Relaxed surfaces of Ca2RhCu3 (R-3m)

Miller indices refer to the conventional cell with roughly a = 5.2 Å, c = 13.5 Å. A slab's termination, or an adsorbate's site, needn't be the most stable one. Unless it was free, the lattice is the bulk crystal's, which may come from another functional.

A (10-11) slab (8 Ca, 12 Cu and 4 Rh atoms), relaxed in RPBE:
24
Lattice="5.2658 0 0 0 9.5423 0 0 0 23.6654" pbc="T T F"
Cu 2.633 6.3 7.73
Ca 0 4.67 7.943
Ca 2.633 9.461 8.013
Cu 1.319 2.327 9.673
Cu 3.947 2.327 9.673
Rh 2.633 4.684 9.679
Cu 1.296 7.144 9.67
Cu 3.97 7.144 9.67
Rh 0 9.53 9.755
Ca 0 4.73 11.259
Ca 2.633 9.504 11.284
Cu 2.633 3.127 11.837
Cu 0 7.869 11.829
Ca 0 1.491 12.381
Ca 2.633 6.266 12.406
Rh 2.633 1.465 13.91
Cu 1.337 3.851 13.995
Cu 3.929 3.851 13.995
Rh 0 6.311 13.987
Cu 1.314 8.668 13.992
Cu 3.952 8.668 13.992
Ca 0 1.534 15.653
Ca 2.633 6.326 15.723
Cu 0 4.696 15.936

A (10-11) slab with O added as an adsorbate (16 Ca, 24 Cu, 1 O and 8 Rh atoms), relaxed in RPBE with the first 26 atoms held:
49
Lattice="-10.5317 0 0 -5.2658 -9.5423 0 0 0 23.6654" pbc="T T F"
Cu -7.899 -3.243 6.48
Cu -2.633 -3.243 6.48
Ca -10.532 -4.873 6.693
Ca -5.266 -4.873 6.693
Ca -7.899 -0.081 6.763
Ca -2.633 -0.081 6.763
Cu -14.479 -7.215 8.423
Cu -11.85 -7.215 8.423
Cu -9.213 -7.215 8.423
Cu -6.584 -7.215 8.423
Rh -13.165 -4.858 8.429
Rh -7.899 -4.858 8.429
Cu -11.828 -2.398 8.42
Cu -9.236 -2.398 8.42
Cu -6.562 -2.398 8.42
Cu -3.97 -2.398 8.42
Rh -10.532 -0.012 8.505
Rh -5.266 -0.012 8.505
Ca -10.532 -4.813 10.009
Ca -5.266 -4.813 10.009
Ca -7.899 -0.038 10.034
Ca -2.633 -0.038 10.034
Cu -13.165 -6.416 10.587
Cu -7.899 -6.416 10.587
Cu -10.532 -1.674 10.579
Cu -5.266 -1.674 10.579
Ca -5.269 -8.069 11.124
Ca -10.524 -8.037 11.125
Ca -2.621 -3.291 11.224
Ca -7.911 -3.305 11.458
Rh -5.211 -3.316 12.575
Rh -13.133 -8.106 12.678
Rh -7.922 -8.1 12.675
Cu -3.927 -5.787 12.69
Rh -10.628 -3.219 12.681
Cu -9.233 -0.872 12.744
Cu -1.334 -0.878 12.738
Cu -6.533 -0.807 12.682
Cu -6.56 -5.792 12.777
Cu -11.859 -5.685 12.774
Cu -9.215 -5.742 12.757
Cu -3.98 -0.874 12.752
Ca -5.257 -8.084 14.4
Ca -10.544 -7.95 14.425
Cu -5.132 -5.002 14.651
Cu -10.488 -4.736 14.672
Ca -2.854 -3.138 14.735
Ca -6.556 -2.562 15.033
O -4.757 -3.466 15.758

A (10-11) slab with O added as an adsorbate (16 Ca, 24 Cu, 1 O and 8 Rh atoms), relaxed in RPBE with the first 26 atoms held:
49
Lattice="-10.5317 0 0 -5.2658 -9.5423 0 0 0 23.6654" pbc="T T F"
Cu -7.899 -3.243 6.48
Cu -2.633 -3.243 6.48
Ca -10.532 -4.873 6.693
Ca -5.266 -4.873 6.693
Ca -7.899 -0.081 6.763
Ca -2.633 -0.081 6.763
Cu -14.479 -7.215 8.423
Cu -11.85 -7.215 8.423
Cu -9.213 -7.215 8.423
Cu -6.584 -7.215 8.423
Rh -13.165 -4.858 8.429
Rh -7.899 -4.858 8.429
Cu -11.828 -2.398 8.42
Cu -9.236 -2.398 8.42
Cu -6.562 -2.398 8.42
Cu -3.97 -2.398 8.42
Rh -10.532 -0.012 8.505
Rh -5.266 -0.012 8.505
Ca -10.532 -4.813 10.009
Ca -5.266 -4.813 10.009
Ca -7.899 -0.038 10.034
Ca -2.633 -0.038 10.034
Cu -13.165 -6.416 10.587
Cu -7.899 -6.416 10.587
Cu -10.532 -1.674 10.579
Cu -5.266 -1.674 10.579
Ca -2.647 -3.275 11.136
Ca -5.284 -8.066 11.179
Ca -7.898 -3.279 11.177
Ca -10.536 -8.065 11.519
Rh -13.268 -8.133 12.557
Rh -7.835 -8.102 12.555
Cu -3.911 -5.66 12.623
Cu -6.595 -5.666 12.735
Cu -11.883 -5.604 12.687
Rh -10.523 -3.263 12.746
Cu -6.632 -0.972 12.749
Cu -3.918 -0.969 12.701
Cu -1.327 -0.943 12.702
Cu -9.149 -5.638 12.772
Rh -5.265 -3.311 12.845
Cu -9.238 -0.918 12.785
Ca -7.761 -3.294 14.51
Ca -2.659 -3.117 14.471
Ca -5.682 -8.141 14.597
Cu -5.051 -5.137 14.722
Cu -10.62 -4.837 14.698
Ca -12.983 -6.989 15.135
O -4.497 -6.733 15.706

A (10-11) slab with OH added as an adsorbate (16 Ca, 24 Cu, 1 H, 1 O and 8 Rh atoms), relaxed in RPBE with the first 26 atoms held:
50
Lattice="-10.5317 0 0 -5.2658 -9.5423 0 0 0 23.6654" pbc="T T F"
Cu -7.899 -3.243 6.48
Cu -2.633 -3.243 6.48
Ca -10.532 -4.873 6.693
Ca -5.266 -4.873 6.693
Ca -7.899 -0.081 6.763
Ca -2.633 -0.081 6.763
Cu -14.479 -7.215 8.423
Cu -11.85 -7.215 8.423
Cu -9.213 -7.215 8.423
Cu -6.584 -7.215 8.423
Rh -13.165 -4.858 8.429
Rh -7.899 -4.858 8.429
Cu -11.828 -2.398 8.42
Cu -9.236 -2.398 8.42
Cu -6.562 -2.398 8.42
Cu -3.97 -2.398 8.42
Rh -10.532 -0.012 8.505
Rh -5.266 -0.012 8.505
Ca -10.532 -4.813 10.009
Ca -5.266 -4.813 10.009
Ca -7.899 -0.038 10.034
Ca -2.633 -0.038 10.034
Cu -13.165 -6.416 10.587
Cu -7.899 -6.416 10.587
Cu -10.532 -1.674 10.579
Cu -5.266 -1.674 10.579
Ca -2.641 -3.268 11.146
Ca -5.303 -8.054 11.153
Ca -7.896 -3.289 11.161
Ca -10.506 -8.064 11.427
Rh -13.275 -8.116 12.554
Rh -7.796 -8.092 12.598
Cu -11.897 -5.646 12.702
Rh -10.524 -3.277 12.746
Rh -5.267 -3.227 12.743
Cu -9.227 -0.921 12.73
Cu -3.899 -0.927 12.731
Cu -1.296 -0.914 12.738
Cu -9.152 -5.668 12.757
Cu -6.585 -5.682 12.765
Cu -3.931 -5.687 12.756
Cu -6.617 -0.913 12.753
Ca -5.152 -8.083 14.541
Ca -7.913 -3.215 14.491
Ca -2.59 -3.209 14.481
Cu -10.58 -4.909 14.683
Cu -5.251 -4.785 14.704
Ca -12.207 -7.669 14.986
O -14.091 -8.034 16.157
H -14.239 -7.71 17.058

A (10-11) slab with OH added as an adsorbate (16 Ca, 24 Cu, 1 H, 1 O and 8 Rh atoms), relaxed in RPBE with the first 26 atoms held:
50
Lattice="-10.5317 0 0 -5.2658 -9.5423 0 0 0 23.6654" pbc="T T F"
Cu -7.899 -3.243 6.48
Cu -2.633 -3.243 6.48
Ca -10.532 -4.873 6.693
Ca -5.266 -4.873 6.693
Ca -7.899 -0.081 6.763
Ca -2.633 -0.081 6.763
Cu -14.479 -7.215 8.423
Cu -11.85 -7.215 8.423
Cu -9.213 -7.215 8.423
Cu -6.584 -7.215 8.423
Rh -13.165 -4.858 8.429
Rh -7.899 -4.858 8.429
Cu -11.828 -2.398 8.42
Cu -9.236 -2.398 8.42
Cu -6.562 -2.398 8.42
Cu -3.97 -2.398 8.42
Rh -10.532 -0.012 8.505
Rh -5.266 -0.012 8.505
Ca -10.532 -4.813 10.009
Ca -5.266 -4.813 10.009
Ca -7.899 -0.038 10.034
Ca -2.633 -0.038 10.034
Cu -13.165 -6.416 10.587
Cu -7.899 -6.416 10.587
Cu -10.532 -1.674 10.579
Cu -5.266 -1.674 10.579
Ca -10.532 -8.053 11.118
Ca -5.266 -8.054 11.163
Ca -7.895 -3.275 11.163
Ca -2.637 -3.275 11.163
Rh -13.132 -8.076 12.631
Rh -7.931 -8.076 12.631
Cu -11.867 -5.681 12.744
Cu -9.196 -5.681 12.744
Cu -6.602 -5.669 12.706
Cu -3.93 -5.669 12.706
Cu -9.208 -0.876 12.74
Cu -6.568 -0.888 12.743
Cu -3.964 -0.888 12.743
Cu -1.323 -0.876 12.74
Rh -5.266 -3.27 12.829
Rh -10.532 -3.212 12.751
Ca -10.532 -8.015 14.379
Ca -5.266 -7.995 14.515
Ca -7.866 -3.184 14.479
Ca -2.666 -3.184 14.479
Cu -5.266 -4.933 14.744
Cu -10.532 -4.827 14.688
O -5.266 -6.458 16.067
H -5.266 -6.166 16.987

A (10-11) slab (16 Ca, 24 Cu and 8 Rh atoms), relaxed in RPBE with the first 26 atoms held:
48
Lattice="-10.5317 0 0 -5.2658 -9.5423 0 0 0 23.6654" pbc="T T F"
Cu -7.899 -3.243 6.48
Cu -2.633 -3.243 6.48
Ca -10.532 -4.873 6.693
Ca -5.266 -4.873 6.693
Ca -7.899 -0.081 6.763
Ca -2.633 -0.081 6.763
Cu -14.479 -7.215 8.423
Cu -11.85 -7.215 8.423
Cu -9.213 -7.215 8.423
Cu -6.584 -7.215 8.423
Rh -13.165 -4.858 8.429
Rh -7.899 -4.858 8.429
Cu -11.828 -2.398 8.42
Cu -9.236 -2.398 8.42
Cu -6.562 -2.398 8.42
Cu -3.97 -2.398 8.42
Rh -10.532 -0.012 8.505
Rh -5.266 -0.012 8.505
Ca -10.532 -4.813 10.009
Ca -5.266 -4.813 10.009
Ca -7.899 -0.038 10.034
Ca -2.633 -0.038 10.034
Cu -13.165 -6.416 10.587
Cu -7.899 -6.416 10.587
Cu -10.532 -1.674 10.579
Cu -5.266 -1.674 10.579
Ca -10.525 -8.051 11.13
Ca -5.272 -8.051 11.13
Ca -7.898 -3.277 11.158
Ca -2.632 -3.276 11.157
Rh -13.166 -8.077 12.662
Rh -7.906 -8.072 12.659
Cu -11.864 -5.691 12.744
Cu -9.193 -5.691 12.746
Cu -6.598 -5.692 12.746
Cu -3.926 -5.692 12.745
Rh -10.53 -3.227 12.738
Rh -5.262 -3.231 12.739
Cu -9.216 -0.873 12.741
Cu -6.577 -0.874 12.743
Cu -3.952 -0.871 12.741
Cu -1.311 -0.87 12.743
Ca -10.569 -8.002 14.397
Ca -5.248 -8.007 14.401
Ca -7.892 -3.201 14.474
Ca -2.629 -3.209 14.474
Cu -10.524 -4.838 14.685
Cu -5.26 -4.841 14.687

A (10-11) slab (16 Ca, 24 Cu and 8 Rh atoms), relaxed in r2SCAN:
48
Lattice="5.1189 0 0 0 9.368 0 0 0 31.847" pbc="T T F"
Cu 2.559 6.167 7.755
Ca 0 4.521 7.863
Ca 2.559 9.254 7.945
Cu 1.284 2.239 9.624
Cu 3.835 2.239 9.624
Rh 2.559 4.536 9.605
Cu 1.254 6.986 9.608
Cu 3.865 6.986 9.608
Rh 0 9.322 9.69
Ca 0 4.588 11.117
Ca 2.559 9.285 11.162
Cu 2.559 3.017 11.722
Cu 0 7.695 11.718
Ca 0 1.422 12.244
Ca 2.559 6.094 12.214
Rh 2.559 1.389 13.826
Cu 1.276 3.729 13.816
Cu 3.843 3.729 13.816
Rh 0 6.072 13.815
Cu 1.28 8.409 13.823
Cu 3.839 8.409 13.823
Ca 0 1.344 15.396
Ca 2.559 6.033 15.379
Cu 0 4.446 15.919
Cu 2.559 9.118 15.928
Ca 2.559 2.851 16.451
Ca 0 7.531 16.467
Cu 1.284 0.467 18.031
Cu 3.835 0.467 18.031
Rh 0 2.807 18.021
Cu 1.28 5.155 18.024
Cu 3.839 5.155 18.024
Rh 2.559 7.491 18.031
Ca 2.559 2.773 19.603
Ca 0 7.469 19.633
Cu 0 1.179 20.125
Cu 2.559 5.869 20.129
Ca 0 4.278 20.685
Ca 2.559 8.975 20.73
Cu 1.276 1.957 22.223
Cu 3.843 1.957 22.223
Rh 2.559 4.242 22.157
Cu 1.306 6.578 22.239
Cu 3.813 6.578 22.239
Rh 0 9.028 22.242
Ca 0 4.31 23.902
Ca 2.559 9.043 23.984
Cu 0 7.397 24.092

A (11-23) slab (20 Ca, 30 Cu and 10 Rh atoms), relaxed in r2SCAN:
60
Lattice="8.8663 0 0 -2.9554 10.2581 0 0 0 26.1101" pbc="T T F"
Cu 5.865 3.114 7.809
Ca 1.797 1.641 8.018
Ca 0.219 6.69 8.067
Ca 7.278 0.628 8.524
Ca 5.674 5.959 8.46
Cu -0.789 3.709 8.702
Rh 4.464 1.258 8.837
Cu 3.684 3.811 8.768
Cu -2.091 8.912 8.762
Cu 2.143 8.883 8.811
Rh 2.869 6.375 8.902
Cu 1.438 4.374 9.694
Cu 0.007 9.572 9.757
Ca 5.962 3.009 10.588
Ca 4.451 8.118 10.57
Rh 0.024 2.454 10.773
Cu -0.768 5.103 10.754
Rh -1.481 7.557 10.762
Cu -2.235 10.253 10.778
Cu 3.704 5.099 10.897
Cu 2.248 10.228 10.889
Ca 2.939 2.069 11.087
Ca 1.425 7.187 11.112
Cu 7.405 0.617 11.927
Cu 5.908 5.745 11.921
Ca 1.456 4.285 12.756
Ca -0.014 9.431 12.783
Cu 0.748 1.27 13.06
Cu 5.185 1.268 13.051
Rh 4.433 3.832 13.055
Cu -0.748 6.393 13.05
Cu 3.681 6.395 13.059
Rh 2.955 8.961 13.055
Ca 5.925 8.49 13.327
Ca 7.41 3.379 13.354
Cu 2.958 1.918 14.19
Cu 1.462 7.046 14.183
Ca 7.441 0.476 14.998
Ca 5.927 5.595 15.023
Cu 5.162 2.564 15.213
Cu 3.663 7.693 15.221
Rh 1.481 0.106 15.348
Rh -0.024 5.209 15.338
Cu -0.721 7.668 15.332
Cu 0.768 2.56 15.356
Ca 2.905 4.654 15.523
Ca 1.46 9.803 15.54
Cu 7.428 3.289 16.416
Cu 5.904 8.35 16.353
Rh 5.997 1.288 17.208
Cu 5.182 3.852 17.342
Rh 4.402 6.405 17.273
Cu -0.864 9.01 17.348
Cu 3.768 9.039 17.299
Cu 0.789 3.955 17.408
Ca 1.588 7.035 17.586
Ca 3.192 1.705 17.65
Ca -0.219 0.973 18.043
Ca 7.069 6.023 18.092
Cu 3.001 4.549 18.301

A (01-15) slab (20 Ca, 30 Cu and 10 Rh atoms), relaxed in r2SCAN:
60
Lattice="8.9943 0 0 -2.9134 9.8146 0 0 0 26.4462" pbc="T T F"
Cu 2.613 3.454 7.827
Ca 7.273 2.252 8.046
Ca 5.792 6.959 8.069
Ca 2.566 6.26 8.549
Ca 4.143 1.089 8.559
Cu 1.177 1.71 8.819
Cu 0.457 4.13 8.83
Rh 4.879 4.112 8.789
Rh 3.577 9.074 8.847
Cu -0.391 6.598 8.898
Cu -1.084 8.962 8.881
Cu 7.185 4.778 9.776
Cu 5.764 9.747 9.809
Ca 2.799 3.503 10.62
Ca 1.321 8.405 10.654
Cu 6.472 0.632 10.93
Cu 5.769 3.009 10.902
Cu 5.016 5.525 10.903
Cu 4.304 7.908 10.929
Rh 2.021 0.59 10.963
Rh 0.556 5.515 10.988
Ca -0.248 2.602 11.221
Ca -1.724 7.495 11.248
Cu 4.293 1.275 12.065
Cu 2.835 6.181 12.079
Ca 7.33 4.841 12.926
Ca 5.87 9.758 12.92
Cu 2.095 1.95 13.208
Rh 6.585 1.969 13.223
Cu 1.364 4.41 13.223
Cu 0.633 6.87 13.238
Rh 5.138 6.85 13.224
Cu -0.093 9.317 13.223
Ca 4.392 3.979 13.52
Ca 2.939 8.875 13.526
Cu -0.107 2.638 14.367
Cu -1.565 7.544 14.381
Ca 4.452 1.324 15.198
Ca 2.976 6.217 15.225
Cu 7.418 0.912 15.517
Rh 2.172 3.304 15.458
Cu 6.706 3.294 15.543
Cu 5.953 5.811 15.544
Rh 0.707 8.23 15.483
Cu 5.251 8.187 15.516
Ca 1.407 0.414 15.792
Ca -0.071 5.316 15.827
Cu 3.045 8.887 16.637
Cu 4.537 4.041 16.671
Cu 3.119 2.221 17.548
Cu 2.271 4.689 17.616
Cu 1.551 7.11 17.628
Rh 5.232 9.56 17.599
Cu 0.899 9.672 17.565
Rh 6.843 4.707 17.657
Ca 0.162 2.559 17.898
Ca -1.415 7.73 17.887
Ca 5.931 1.861 18.377
Ca 4.45 6.567 18.4
Cu 0.115 5.365 18.62

A (01-12) slab (16 Ca, 24 Cu and 8 Rh atoms), relaxed in r2SCAN:
48
Lattice="5.1189 0 0 0 10.6753 0 0 0 29.7863" pbc="T T F"
Cu 1.264 6.884 7.752
Cu 3.855 6.884 7.752
Ca 0 4.149 8.114
Ca 0 9.566 8.131
Cu 2.559 5.51 9.346
Rh 2.559 8.37 9.367
Cu 2.559 0.303 9.454
Rh 2.559 2.907 9.508
Ca 0 1.661 10.289
Ca 0 6.988 10.26
Cu 1.259 4.348 11.181
Cu 3.86 4.348 11.181
Cu 1.26 9.687 11.18
Cu 3.859 9.687 11.18
Ca 2.559 1.71 12.137
Ca 2.559 7.047 12.09
Rh 0 5.769 13.043
Cu 0 8.452 13.045
Rh 0 0.428 13.067
Cu 0 3.112 13.063
Ca 2.559 4.508 13.961
Ca 2.559 9.829 13.968
Cu 1.283 1.873 14.902
Cu 3.836 1.873 14.902
Cu 1.277 7.205 14.884
Cu 3.842 7.205 14.884
Ca 0 4.57 15.825
Ca 0 9.924 15.818
Cu 2.559 0.626 16.741
Rh 2.559 3.308 16.743
Cu 2.559 5.965 16.723
Rh 2.559 8.65 16.719
Ca 0 7.368 17.65
Ca 0 2.031 17.696
Cu 1.301 4.73 18.605
Cu 3.818 4.73 18.605
Cu 1.299 10.066 18.606
Cu 3.82 10.066 18.606
Ca 2.559 2.09 19.526
Ca 2.559 7.417 19.497
Rh 0 6.171 20.278
Cu 0 8.775 20.332
Rh 0 0.707 20.419
Cu 0 3.567 20.44
Ca 2.559 4.929 21.672
Ca 2.559 10.187 21.655
Cu 1.296 2.193 22.034
Cu 3.823 2.193 22.034

A (21-31) slab (28 Ca, 42 Cu and 14 Rh atoms), relaxed in r2SCAN:
84
Lattice="10.6753 0 0 -2.0261 11.3666 0 0 0 26.6575" pbc="T T F"
Cu 4.262 5.423 7.633
Ca 4.463 9.915 7.688
Ca -0.892 9.951 7.695
Cu 1.413 1.449 8.548
Cu 6.746 1.42 8.547
Ca 1.452 4.693 8.459
Cu 3.007 7.323 8.474
Cu 8.393 7.32 8.519
Ca 6.952 4.649 8.554
Rh 5.693 7.307 8.551
Rh 0.336 7.358 8.602
Ca 9.454 2.28 9.032
Ca 4.114 2.477 8.958
Cu 1.817 9.318 9.268
Cu 7.153 9.3 9.268
Cu 4.278 5.644 10.006
Cu 9.61 5.65 9.964
Cu 0.643 11.337 10.03
Rh 3.302 11.315 10.038
Cu 5.954 11.296 10.06
Rh 8.655 11.29 10.053
Ca -0.86 8.702 10.699
Ca 4.465 8.682 10.692
Cu 6.776 2.132 10.818
Cu 1.449 2.151 10.818
Ca 1.651 6.788 11.025
Ca 7.008 6.801 11.028
Cu 0.182 4.147 11.561
Rh 2.873 4.146 11.596
Cu 5.531 4.145 11.592
Rh 8.217 4.136 11.551
Cu 1.859 9.876 11.727
Cu 7.201 9.871 11.739
Ca 4.07 1.547 12.195
Ca 9.408 1.538 12.231
Cu -1.031 6.206 12.492
Cu 4.309 6.201 12.49
Ca -0.749 11.106 12.747
Ca 4.576 11.097 12.748
Cu 1.442 2.663 13.329
Cu 6.779 2.663 13.329
Rh 0.428 8.346 13.329
Cu 3.094 8.347 13.331
Rh 5.766 8.346 13.329
Cu 8.438 8.345 13.326
Ca 1.606 5.586 13.91
Ca 6.956 5.596 13.91
Cu 1.888 10.486 14.166
Cu 7.223 10.491 14.168
Ca 4.15 3.788 14.426
Ca 9.488 3.778 14.462
Cu -1.002 6.816 14.931
Cu 4.331 6.821 14.919
Rh 0.01 1.18 15.062
Cu 2.701 1.179 15.096
Rh 5.341 1.189 15.107
Cu 8.027 1.181 15.066
Ca -0.794 9.905 15.632
Ca 4.525 9.892 15.629
Cu 1.434 3.175 15.839
Cu 6.782 3.194 15.84
Ca 1.717 7.99 15.958
Ca 7.067 8.01 15.966
Cu 0.214 5.355 16.627
Rh 2.877 5.403 16.604
Cu 5.578 5.396 16.598
Rh 8.23 5.378 16.619
Cu 1.922 11.043 16.694
Cu 7.254 11.049 16.651
Cu -0.961 7.374 17.389
Cu 4.38 7.392 17.389
Ca 4.104 3.046 17.625
Ca 9.445 2.848 17.7
Ca 6.607 0.677 18.103
Cu 1.47 3.877 18.109
Cu 6.812 3.906 18.111
Rh 0.521 9.334 18.055
Cu 3.139 9.372 18.138
Rh 5.839 9.385 18.107
Ca 1.432 0.632 18.198
Cu 8.525 9.369 18.184
Ca 1.749 6.741 18.963
Ca 7.069 6.777 18.97
Cu 7.271 11.269 19.024

A (10-17) slab (24 Ca, 36 Cu and 12 Rh atoms), relaxed in r2SCAN with the first 30 atoms held:
72
Lattice="10.2379 0 0 -2.5595 11.2585 0 0 0 25.521" pbc="T T F"
Ca 2.559 6.043 10.802
Ca 7.678 6.043 10.802
Cu 2.559 10.778 11.01
Cu 7.678 10.778 11.01
Ca 0 4.255 11.218
Ca 5.119 4.255 11.218
Cu 1.28 1.556 11.885
Cu 3.839 1.556 11.885
Cu 6.399 1.556 11.885
Cu 8.958 1.556 11.885
Rh 0 7.185 11.885
Rh 5.119 7.185 11.885
Ca 0 10.116 12.553
Ca 5.119 10.116 12.553
Cu 2.559 3.593 12.761
Cu 7.678 3.593 12.761
Ca 2.559 8.328 12.968
Ca 7.678 8.328 12.968
Rh 0 0 13.636
Rh 5.119 0 13.636
Cu -1.28 5.629 13.636
Cu 1.28 5.629 13.636
Cu 3.839 5.629 13.636
Cu 6.399 5.629 13.636
Ca 0 2.93 14.303
Ca 5.119 2.93 14.303
Cu 0 7.666 14.511
Cu 5.119 7.666 14.511
Ca 2.559 1.143 14.719
Ca 7.678 1.143 14.719
Ca 2.735 7.489 7.635
Ca 7.513 7.461 7.64
Cu 7.685 2.753 7.79
Ca -0.004 10.126 7.882
Cu 3.824 4.743 8.597
Cu 6.361 4.668 8.582
Cu 8.988 4.692 8.581
Cu 1.295 4.769 8.595
Rh 2.55 10.121 8.619
Rh 7.687 10.117 8.617
Ca 0.356 1.811 8.902
Ca 4.761 1.801 8.906
Ca 5.12 11.165 8.983
Cu -0.014 6.738 9.27
Cu 5.129 6.671 9.343
Rh 7.68 3.011 10.181
Rh 2.558 3.175 10.223
Cu -1.293 8.676 10.193
Cu 1.289 8.67 10.189
Cu 3.856 8.671 10.188
Cu 6.386 8.675 10.19
Rh 7.68 4.011 15.298
Rh 2.558 4.174 15.34
Cu -1.267 9.768 15.328
Cu 1.292 9.769 15.331
Cu 3.823 9.773 15.333
Cu 6.39 9.774 15.332
Cu 5.109 0.514 16.178
Cu 0.014 0.448 16.251
Ca 2.558 7.279 16.538
Ca -0.356 5.375 16.619
Ca 5.477 5.385 16.615
Cu 6.414 2.443 16.924
Cu 8.943 2.417 16.926
Cu 1.25 2.493 16.94
Cu 3.877 2.517 16.939
Rh -0.008 8.327 16.904
Rh 5.129 8.323 16.902
Ca 7.683 8.318 17.639
Cu 2.553 4.432 17.731
Ca 0.165 10.983 17.881
Ca 4.944 10.955 17.886

A (02-21) slab (20 Ca, 30 Cu and 10 Rh atoms), relaxed in r2SCAN:
60
Lattice="9.368 0 0 2.7972 9.8484 0 0 0 25.9528" pbc="T T F"
Rh 2.838 9.844 7.84
Ca 7.361 8.621 8.045
Ca 6.01 3.527 8.074
Ca 9.507 2.664 8.423
Ca 10.858 7.529 8.441
Cu 7.092 0.643 8.702
Cu 2.349 0.673 8.736
Cu 8.305 5.628 8.716
Cu 4.44 8.054 8.733
Cu 3.163 3.113 8.792
Cu 3.838 5.514 8.783
Rh 4.741 1.291 9.662
Rh 6.089 6.278 9.701
Ca 9.361 0.01 10.529
Ca 1.413 4.918 10.501
Cu 7.053 2.028 10.749
Cu 7.736 4.404 10.733
Cu 8.453 6.963 10.732
Cu 9.128 9.337 10.745
Cu 2.326 2.015 10.831
Cu 3.709 6.913 10.815
Ca 6.057 8.925 11.028
Ca 4.685 3.99 11.066
Rh 9.377 2.682 11.867
Rh 10.762 7.563 11.858
Ca 4.749 1.3 12.687
Ca 6.149 6.248 12.702
Cu 1.643 0.864 12.976
Cu 2.35 3.333 12.975
Cu 7.024 3.323 12.98
Cu 3.041 5.788 12.976
Cu 3.733 8.243 12.977
Cu 8.427 8.253 12.973
Ca 7.904 0.428 13.266
Ca 9.301 5.328 13.251
Rh 4.689 4.013 14.095
Rh 6.073 8.894 14.085
Ca 9.393 2.651 14.924
Ca 10.765 7.586 14.887
Cu 2.373 4.663 15.138
Cu 3.756 9.561 15.122
Cu 6.323 2.239 15.207
Cu 6.997 4.613 15.221
Cu 7.715 7.172 15.22
Cu 8.397 9.548 15.204
Ca 3.292 1.718 15.424
Ca 4.669 6.658 15.452
Rh 7.913 0.436 16.291
Rh 9.362 5.298 16.252
Cu 0.936 1.054 17.217
Cu 1.642 3.522 17.22
Cu 7.146 5.948 17.237
Cu 2.244 6.062 17.17
Cu 2.919 8.463 17.161
Cu 5.562 1.085 17.251
Ca 4.592 4.047 17.512
Ca 5.943 8.912 17.53
Ca 8.089 2.955 17.907
Ca 9.44 8.049 17.878
Rh 3.245 1.732 18.112

A (11-23) slab (10 Ca, 15 Cu and 5 Rh atoms), relaxed in r2SCAN with the first 11 atoms held:
30
Lattice="5.3377 0 0 2.4546 8.5197 0 0 0 25.2725" pbc="T T F"
Cu 0.214 0.707 10.837
Rh 2.883 0.707 10.837
Cu 1.442 4.967 10.837
Ca 4.154 3.417 11.108
Cu 6.779 7.274 11.946
Ca 1.612 2.611 12.784
Cu 4.325 1.061 13.055
Rh 2.883 5.321 13.055
Cu 5.552 5.321 13.055
Ca 4.154 8.03 13.326
Cu 4.325 3.368 14.164
Cu 3.931 6.518 7.815
Ca 4.262 2.193 8.005
Ca 6.61 7.255 8.645
Cu 1.487 0.306 8.74
Cu 2.654 4.599 8.735
Rh 5.306 4.626 8.819
Cu 1.475 2.627 9.687
Ca 4.069 6.54 10.608
Ca 6.942 7.264 14.995
Cu 4.304 5.645 15.215
Cu 3.105 1.454 15.338
Rh 5.657 1.453 15.351
Ca 1.672 4.099 15.584
Cu 4.268 8.012 16.342
Rh 5.743 6.09 17.22
Cu 3.036 6.117 17.292
Cu 1.777 1.7 17.366
Ca 4.472 3.546 17.648
Ca 4.392 0.04 18.024

A (12-38) slab (18 Ca, 27 Cu and 9 Rh atoms), relaxed in r2SCAN with the first 20 atoms held:
54
Lattice="7.3956 0 0 0.3092 11.5416 0 0 0 25.6552" pbc="T T F"
Cu 2.235 1.94 11.055
Cu 6.088 7.711 11.055
Ca 6.851 0.801 11.638
Cu 0.464 3.69 11.646
Rh 0.618 9.461 11.646
Ca 1.473 6.58 11.654
Cu 6.088 5.441 12.237
Cu 2.545 11.211 12.237
Rh 4.162 1.42 12.828
Ca 3.307 4.301 12.819
Cu 4.316 7.191 12.828
Ca 5.325 10.081 12.836
Cu 6.088 3.17 13.418
Cu 2.545 8.941 13.418
Ca 1.473 2.039 14.018
Rh 0.618 4.92 14.009
Ca 7.16 7.802 14.001
Cu 0.773 10.691 14.009
Cu 6.088 0.9 14.6
Cu 2.545 6.671 14.6
Cu 5.757 2.95 7.817
Ca 2.91 2.053 7.889
Ca 5.075 7.968 7.922
Cu 4.162 4.806 8.303
Rh 4.187 10.674 8.373
Cu 5.723 0.764 8.847
Ca 1.284 10.984 8.842
Ca 7.126 5.22 8.89
Cu 2.36 6.566 8.895
Rh 0.336 2.412 9.381
Cu 0.454 8.131 9.423
Cu 2.286 4.196 9.9
Cu 6.1 9.978 9.912
Cu 3.949 0.243 10.535
Ca 5.042 3.141 10.5
Rh 4.258 6.052 10.463
Ca 3.276 8.931 10.462
Cu 4.368 2.583 15.143
Ca 5.32 5.479 15.172
Rh 4.349 8.355 15.184
Ca 3.556 11.22 15.211
Cu 2.547 4.391 15.732
Cu 6.338 10.189 15.772
Rh 0.56 0.459 16.221
Cu 0.74 6.199 16.288
Ca 7.352 3.305 16.679
Cu 2.604 2.073 16.792
Cu 6.286 7.796 16.79
Ca 1.451 9.326 16.967
Rh 4.524 3.795 17.288
Cu 4.585 9.439 17.363
Ca 5.3 0.857 17.746
Cu 6.257 5.64 17.846
Ca 3.393 6.398 17.757
